Relaxed structures from a DFT study of Cp adsorbed on Si/Ti-terminated C54-TiSi2(131) (axes a < b < c)

They can include metastable forms and reference structures, such as a clean host or a free molecule. Learned potentials proposed many of the starting structures, and made any amorphous part.

A slab (C5H5Si48Ti24), relaxed in rev-vdW-DF2 with the first 36 atoms held:
82
Lattice="11.2998 0 0 -0.3276 9.7828 0 0 0 22.5" pbc="T T F"
Ti 2.534 0.134 6.02
Si -0.004 1.211 6
Si 8.731 2.317 6.04
Ti 6.192 3.394 6.02
Si 3.653 4.472 6
Si 1.088 5.578 6.04
Ti 9.849 6.655 6.02
Si 7.311 7.733 6
Si 4.746 8.839 6.04
Si 6.667 0.95 6.576
Si 4.103 2.057 6.615
Ti 1.564 3.134 6.596
Si 10.325 4.211 6.576
Si 7.76 5.317 6.615
Ti 5.221 6.395 6.596
Si 2.682 7.472 6.576
Si 0.117 8.578 6.615
Ti 8.879 9.656 6.596
Si 4.083 0.167 8.302
Si 1.518 1.274 8.342
Ti 10.279 2.351 8.322
Si 7.74 3.428 8.302
Si 5.175 4.535 8.342
Ti 2.636 5.612 8.322
Si 0.098 6.689 8.302
Si 8.832 7.796 8.342
Ti 6.294 8.873 8.322
Si 8.189 1.013 8.918
Ti 5.651 2.09 8.898
Si 3.112 3.168 8.878
Si 0.547 4.274 8.918
Ti 9.308 5.351 8.898
Si 6.769 6.428 8.878
Si 4.204 7.535 8.918
Ti 1.666 8.612 8.898
Si 10.427 9.69 8.878
Si 0.525 2.388 10.643
Si 4.173 5.639 10.622
Si 7.835 8.907 10.625
Si 5.584 0.262 10.695
Ti 3.054 1.329 10.681
Si 9.262 3.522 10.682
Ti 6.704 4.589 10.678
Si 1.611 6.787 10.698
Ti 10.363 7.856 10.675
Ti 9.723 1.038 11.169
Si 7.226 2.143 11.167
Ti 2.092 4.308 11.228
Si 10.89 5.414 11.181
Ti 5.761 7.546 11.155
Si 3.225 8.668 11.211
Si 4.61 3.251 11.296
Si 8.276 6.516 11.264
Si 0.647 9.767 11.294
Ti 7.135 0.283 12.871
Si 4.676 1.266 12.945
Ti 10.793 3.558 12.895
Si 8.343 4.542 12.9
Ti 3.159 6.784 12.894
Si 0.69 7.831 12.933
Si 1.989 2.468 12.976
Si 5.631 5.742 12.958
Si 9.306 9 12.993
Si 11.192 1.083 13.383
Ti 6.22 3.256 13.434
Ti 9.86 6.528 13.434
Si 4.823 8.587 13.419
Si 8.754 2.103 13.507
Si 3.646 4.312 13.512
Si 1.084 5.405 13.533
Si 7.275 7.576 13.454
Ti 2.516 0.037 13.779
C 3.617 0.504 15.835
C 2.414 1.268 15.821
C 1.322 0.359 15.856
H 4.628 0.9 15.879
H 2.347 2.352 15.859
H 0.939 7.901 15.937
C 1.517 8.819 15.871
C 2.932 8.911 15.889
H 0.273 0.623 15.955
H 3.62 8.075 15.975

A slab (C5H5Si48Ti24), relaxed in rev-vdW-DF2 with the first 36 atoms held:
82
Lattice="11.2998 0 0 -0.3276 9.7828 0 0 0 22.5" pbc="T T F"
Ti 2.534 0.134 6.02
Si -0.004 1.211 6
Si 8.731 2.317 6.04
Ti 6.192 3.394 6.02
Si 3.653 4.472 6
Si 1.088 5.578 6.04
Ti 9.849 6.655 6.02
Si 7.311 7.733 6
Si 4.746 8.839 6.04
Si 6.667 0.95 6.576
Si 4.103 2.057 6.615
Ti 1.564 3.134 6.596
Si 10.325 4.211 6.576
Si 7.76 5.317 6.615
Ti 5.221 6.395 6.596
Si 2.682 7.472 6.576
Si 0.117 8.578 6.615
Ti 8.879 9.656 6.596
Si 4.083 0.167 8.302
Si 1.518 1.274 8.342
Ti 10.279 2.351 8.322
Si 7.74 3.428 8.302
Si 5.175 4.535 8.342
Ti 2.636 5.612 8.322
Si 0.098 6.689 8.302
Si 8.832 7.796 8.342
Ti 6.294 8.873 8.322
Si 8.189 1.013 8.918
Ti 5.651 2.09 8.898
Si 3.112 3.168 8.878
Si 0.547 4.274 8.918
Ti 9.308 5.351 8.898
Si 6.769 6.428 8.878
Si 4.204 7.535 8.918
Ti 1.666 8.612 8.898
Si 10.427 9.69 8.878
Si 0.52 2.385 10.625
Si 4.183 5.649 10.643
Si 7.83 8.9 10.621
Si 5.596 0.265 10.698
Ti 3.049 1.335 10.675
Si 9.242 3.522 10.694
Ti 6.712 4.59 10.681
Si 1.62 6.783 10.682
Ti 10.362 7.851 10.678
Ti 9.746 1.024 11.156
Si 7.21 2.146 11.21
Ti 2.081 4.299 11.17
Si 10.884 5.404 11.167
Ti 5.749 7.569 11.228
Si 3.248 8.676 11.182
Si 4.633 3.245 11.295
Si 8.267 6.513 11.296
Si 0.634 9.777 11.264
Ti 7.144 0.262 12.894
Si 4.676 1.311 12.937
Ti 10.793 3.545 12.871
Si 8.335 4.53 12.943
Ti 3.151 6.818 12.895
Si 0.702 7.804 12.9
Si 1.991 2.478 12.993
Si 5.646 5.728 12.975
Si 9.29 9.002 12.957
Ti 2.546 0.007 13.435
Si 8.806 2.069 13.416
Si 3.549 4.344 13.384
Ti 9.878 6.518 13.433
Si 11.259 1.055 13.456
Si 1.111 5.366 13.507
Si 7.302 7.572 13.513
Si 4.742 8.666 13.532
Ti 6.18 3.299 13.78
C 7.268 3.817 15.834
C 6.039 4.536 15.815
H 5.932 5.617 15.85
H 5.008 1.346 15.948
C 5.551 2.285 15.876
C 6.962 2.43 15.895
C 4.98 3.587 15.855
H 8.264 4.25 15.876
H 7.681 1.621 15.989
H 3.922 3.813 15.951

A slab (C5H5Si48Ti24), relaxed in rev-vdW-DF2 with the first 36 atoms held:
82
Lattice="11.2998 0 0 -0.3276 9.7828 0 0 0 22.5" pbc="T T F"
Ti 2.534 0.134 6.02
Si -0.004 1.211 6
Si 8.731 2.317 6.04
Ti 6.192 3.394 6.02
Si 3.653 4.472 6
Si 1.088 5.578 6.04
Ti 9.849 6.655 6.02
Si 7.311 7.733 6
Si 4.746 8.839 6.04
Si 6.667 0.95 6.576
Si 4.103 2.057 6.615
Ti 1.564 3.134 6.596
Si 10.325 4.211 6.576
Si 7.76 5.317 6.615
Ti 5.221 6.395 6.596
Si 2.682 7.472 6.576
Si 0.117 8.578 6.615
Ti 8.879 9.656 6.596
Si 4.083 0.167 8.302
Si 1.518 1.274 8.342
Ti 10.279 2.351 8.322
Si 7.74 3.428 8.302
Si 5.175 4.535 8.342
Ti 2.636 5.612 8.322
Si 0.098 6.689 8.302
Si 8.832 7.796 8.342
Ti 6.294 8.873 8.322
Si 8.189 1.013 8.918
Ti 5.651 2.09 8.898
Si 3.112 3.168 8.878
Si 0.547 4.274 8.918
Ti 9.308 5.351 8.898
Si 6.769 6.428 8.878
Si 4.204 7.535 8.918
Ti 1.666 8.612 8.898
Si 10.427 9.69 8.878
Si 0.515 2.378 10.621
Si 4.177 5.646 10.625
Si 7.84 8.91 10.642
Si 5.605 0.261 10.682
Ti 3.047 1.329 10.678
Si 9.252 3.526 10.698
Ti 6.706 4.596 10.676
Si 1.6 6.783 10.694
Ti 10.37 7.851 10.68
Ti 9.734 1.047 11.228
Si 7.233 2.154 11.182
Ti 2.103 4.285 11.157
Si 10.867 5.406 11.208
Ti 5.738 7.56 11.17
Si 3.242 8.665 11.167
Si 4.619 3.256 11.264
Si 8.29 6.506 11.296
Si 0.624 9.774 11.295
Ti 7.135 0.295 12.894
Si 4.687 1.282 12.9
Ti 10.801 3.522 12.893
Si 8.335 4.572 12.939
Ti 3.15 6.806 12.871
Si 0.693 7.793 12.942
Si 1.975 2.479 12.957
Si 5.647 5.738 12.992
Si 9.302 8.987 12.973
Ti 6.204 3.268 13.436
Si 1.16 5.333 13.413
Si 7.204 7.604 13.386
Ti 2.236 9.779 13.433
Si -0.014 1.049 13.513
Si 8.726 2.144 13.531
Si 3.614 4.316 13.457
Si 4.767 8.627 13.506
Ti 9.844 6.56 13.781
C 10.908 7.143 15.835
C 9.643 7.797 15.81
H 9.479 8.871 15.841
C 9.272 5.524 15.881
C 10.674 5.743 15.903
C 8.634 6.794 15.852
H 7.565 6.964 15.943
H 0.579 7.628 15.876
H 8.779 4.558 15.956
H 0.133 4.973 16.005
